Relaxed structures: R-3m CdCN2(01-12) on Pmc21 AlGaN2(100) [wurtzite (11-20)]

3 cells of CdCN2(01-12) on 2 of AlGaN2(100), with [01-1-1] along [001]; the film is strained by +2.6% and −3.5% in the plane and +1.4% along its normal. The learned potential PET-MAD placed the film on the substrate, for up to three pairs of terminations. DFT then relaxed up to 6 Å on each side of the interface, with the rest of the substrate held and the rest of the film rigid, and the same atoms of each slab alone.

The strained slab of R-3m CdCN2(01-12) alone (21 C, 21 Cd and 42 N atoms), relaxed in r2SCAN+rVV10:
84
Lattice="5.0877 0 0 0 10.8702 0 0 0 32" pbc="T T F"
N 3.269 2.312 7
N 3.269 5.936 7
N 3.269 9.559 7
C 2.133 2.313 7.441
C 2.133 5.937 7.441
C 2.133 9.56 7.441
Cd 4.586 0.502 7.518
Cd 4.586 4.125 7.518
Cd 4.586 7.748 7.518
N 0.974 2.315 7.885
N 0.974 5.938 7.885
N 0.974 9.562 7.885
N 4.319 0.5 9.817
N 4.319 4.124 9.817
N 4.319 7.747 9.817
C 3.203 0.502 10.324
Cd 0.664 2.316 10.271
C 3.203 4.126 10.324
Cd 0.664 5.939 10.271
C 3.203 7.749 10.324
Cd 0.664 9.562 10.271
N 2.084 0.505 10.826
N 2.084 4.129 10.826
N 2.084 7.752 10.826
N 0.231 2.268 12.591
N 0.231 5.891 12.591
N 0.231 9.515 12.591
Cd 1.684 0.536 13.138
C 4.225 2.345 13.138
Cd 1.684 4.159 13.138
C 4.225 5.969 13.138
Cd 1.684 7.783 13.138
C 4.225 9.592 13.138
N 3.13 2.419 13.686
N 3.13 6.042 13.686
N 3.13 9.665 13.686
N 1.373 0.456 15.453
N 1.373 4.08 15.453
N 1.373 7.703 15.453
C 0.279 0.534 16
Cd 2.826 2.348 16
C 0.279 4.157 16
Cd 2.826 5.971 16
C 0.279 7.78 16
Cd 2.826 9.594 16
N 4.272 0.607 16.548
N 4.272 4.23 16.548
N 4.272 7.854 16.548
N 2.515 2.268 18.315
N 2.515 5.891 18.315
N 2.515 9.515 18.315
Cd 3.969 0.536 18.862
C 1.421 2.345 18.862
Cd 3.969 4.159 18.862
C 1.421 5.969 18.862
Cd 3.969 7.783 18.862
C 1.421 9.592 18.862
N 0.327 2.419 19.41
N 0.327 6.042 19.41
N 0.327 9.665 19.41
N 3.568 0.561 21.175
N 3.568 4.185 21.175
N 3.568 7.808 21.175
C 2.445 0.564 21.664
Cd 4.982 2.374 21.735
C 2.445 4.187 21.664
Cd 4.982 5.998 21.735
C 2.445 7.811 21.664
Cd 4.982 9.621 21.735
N 1.326 0.566 22.159
N 1.326 4.189 22.159
N 1.326 7.812 22.159
N 4.697 2.378 24.134
N 4.697 6.002 24.134
N 4.697 9.625 24.134
Cd 1.077 0.566 24.478
Cd 1.077 4.19 24.478
Cd 1.077 7.813 24.478
C 3.533 2.377 24.561
C 3.533 6 24.561
C 3.533 9.623 24.561
N 2.389 2.375 24.975
N 2.389 5.998 24.975
N 2.389 9.622 24.975

The interface (24 Al, 21 C, 21 Cd, 24 Ga and 90 N atoms), relaxed in r2SCAN+rVV10:
180
Lattice="5.0877 0 0 0 10.8702 0 0 0 50.4" pbc="T T F"
N 3.234 1.844 6.585
N 0.689 3.591 6.585
N 3.234 7.279 6.585
N 0.689 9.027 6.585
Al 4.994 1.993 6.797
Al 2.449 3.441 6.8
Al 4.994 7.428 6.797
Al 2.449 8.876 6.8
Ga 2.554 0.9 8.101
Ga 0.01 4.534 8.103
Ga 2.554 6.335 8.101
Ga 0.01 9.969 8.103
N 0.597 0.937 8.153
N 3.14 4.497 8.155
N 0.597 6.372 8.153
N 3.14 9.932 8.155
Al 0.003 1.819 9.744
N 3.195 1.842 9.719
N 0.65 3.593 9.719
Al 2.546 3.615 9.745
Al 0.003 7.254 9.744
N 3.195 7.277 9.719
N 0.65 9.028 9.719
Al 2.546 9.05 9.745
N 0.588 0.94 11.297
Ga 2.547 0.913 11.293
Ga 0.003 4.521 11.293
N 3.132 4.494 11.297
Ga 2.547 6.348 11.293
N 0.588 6.375 11.297
N 3.132 9.929 11.297
Ga 0.003 9.956 11.293
Al 0 1.816 12.862
N 3.199 1.854 12.862
N 0.655 3.581 12.862
Al 2.544 3.619 12.862
Al 0 7.251 12.862
N 3.199 7.289 12.862
N 0.655 9.017 12.862
Al 2.544 9.054 12.862
N 0.58 0.944 14.432
Ga 2.542 0.915 14.432
N 3.124 4.491 14.432
Ga 5.086 4.52 14.432
N 0.58 6.379 14.432
Ga 2.542 6.35 14.432
N 3.124 9.926 14.432
Ga 5.086 9.955 14.432
Al 0 1.816 16.003
N 3.199 1.854 16.003
N 0.655 3.581 16.003
Al 2.544 3.619 16.003
Al 0 7.251 16.003
N 3.199 7.289 16.003
N 0.655 9.017 16.003
Al 2.544 9.054 16.003
N 0.58 0.944 17.574
Ga 2.542 0.915 17.574
N 3.124 4.491 17.574
Ga 5.086 4.52 17.574
N 0.58 6.379 17.574
Ga 2.542 6.35 17.574
N 3.124 9.926 17.574
Ga 5.086 9.955 17.574
Al 5.082 1.825 19.134
N 0.646 3.588 19.143
Al 2.537 3.62 19.149
N 0.656 9.01 19.13
N 3.191 1.849 19.152
Al 5.082 7.241 19.151
N 3.19 7.283 19.154
Al 2.547 9.051 19.151
Ga 2.535 0.926 20.731
N 0.575 0.95 20.693
N 3.11 4.485 20.715
Ga 5.064 4.526 20.705
Ga 2.524 6.34 20.726
N 0.563 6.378 20.727
N 3.129 9.929 20.733
Ga 5.087 9.966 20.652
N 0.682 8.979 22.23
N 3.194 1.872 22.324
Al 5.082 1.853 22.278
N 0.645 3.595 22.279
Al 2.529 3.645 22.34
Al 5.049 7.236 22.323
N 3.169 7.274 22.31
Al 2.562 9.022 22.323
Ga 5.025 10.145 23.468
N 0.61 0.936 23.747
Ga 4.982 4.585 23.736
Ga 2.475 0.848 23.797
N 3.104 4.536 23.845
Ga 2.41 6.289 23.817
N 3.216 9.936 23.85
N 0.518 6.387 23.867
N 2.818 7.424 25.52
N 0.306 4.106 25.633
N 2.707 1.084 25.82
Cd 4.687 6.4 26.025
C 1.851 7.893 26.108
Cd 4.053 9.914 26.093
C 1.333 4.164 26.342
C 1.587 0.948 26.352
Cd 3.901 2.78 26.416
N 0.846 8.35 26.648
N 0.499 0.777 26.84
N 2.234 4.25 27.132
N 4.386 6.171 28.405
N 3.968 9.723 28.386
N 4.312 2.703 28.727
C 3.29 6.223 28.985
Cd 0.517 8.049 28.998
C 2.91 9.783 28.994
Cd 0.466 0.783 29.1
Cd 0.758 4.439 29.094
C 3.2 2.62 29.242
N 2.212 6.289 29.563
N 1.841 9.842 29.602
N 2.069 2.528 29.7
N 0.141 0.738 31.374
N 0.141 4.361 31.374
N 0.141 7.984 31.374
C 4.135 0.815 31.922
Cd 1.595 2.629 31.922
C 4.135 4.439 31.922
Cd 1.595 6.253 31.922
C 4.135 8.062 31.922
Cd 1.595 9.876 31.922
N 3.041 0.888 32.47
N 3.041 4.512 32.47
N 3.041 8.135 32.47
N 1.283 2.549 34.237
N 1.283 6.173 34.237
N 1.283 9.796 34.237
Cd 2.737 0.818 34.784
C 0.189 2.627 34.784
Cd 2.737 4.441 34.784
C 0.189 6.25 34.784
Cd 2.737 8.064 34.784
C 0.189 9.874 34.784
N 4.183 2.7 35.332
N 4.183 6.324 35.332
N 4.183 9.947 35.332
N 2.425 0.738 37.099
N 2.425 4.361 37.099
N 2.425 7.984 37.099
C 1.331 0.815 37.646
Cd 3.879 2.629 37.646
C 1.331 4.439 37.646
Cd 3.879 6.253 37.646
C 1.331 8.062 37.646
Cd 3.879 9.876 37.646
N 0.237 0.888 38.194
N 0.237 4.512 38.194
N 0.237 8.135 38.194
N 3.478 2.655 39.959
N 3.478 6.278 39.959
N 3.478 9.901 39.959
C 2.355 2.657 40.448
C 2.355 6.28 40.448
C 2.355 9.904 40.448
Cd 4.893 0.844 40.519
Cd 4.893 4.468 40.519
Cd 4.893 8.091 40.519
N 1.236 2.659 40.943
N 1.236 6.282 40.943
N 1.236 9.905 40.943
N 4.608 0.848 42.918
N 4.608 4.472 42.918
N 4.608 8.095 42.918
C 3.443 0.847 43.345
Cd 0.988 2.659 43.262
C 3.443 4.47 43.345
Cd 0.988 6.283 43.262
C 3.443 8.093 43.345
Cd 0.988 9.906 43.262
N 2.3 0.845 43.759
N 2.3 4.468 43.759
N 2.3 8.091 43.759
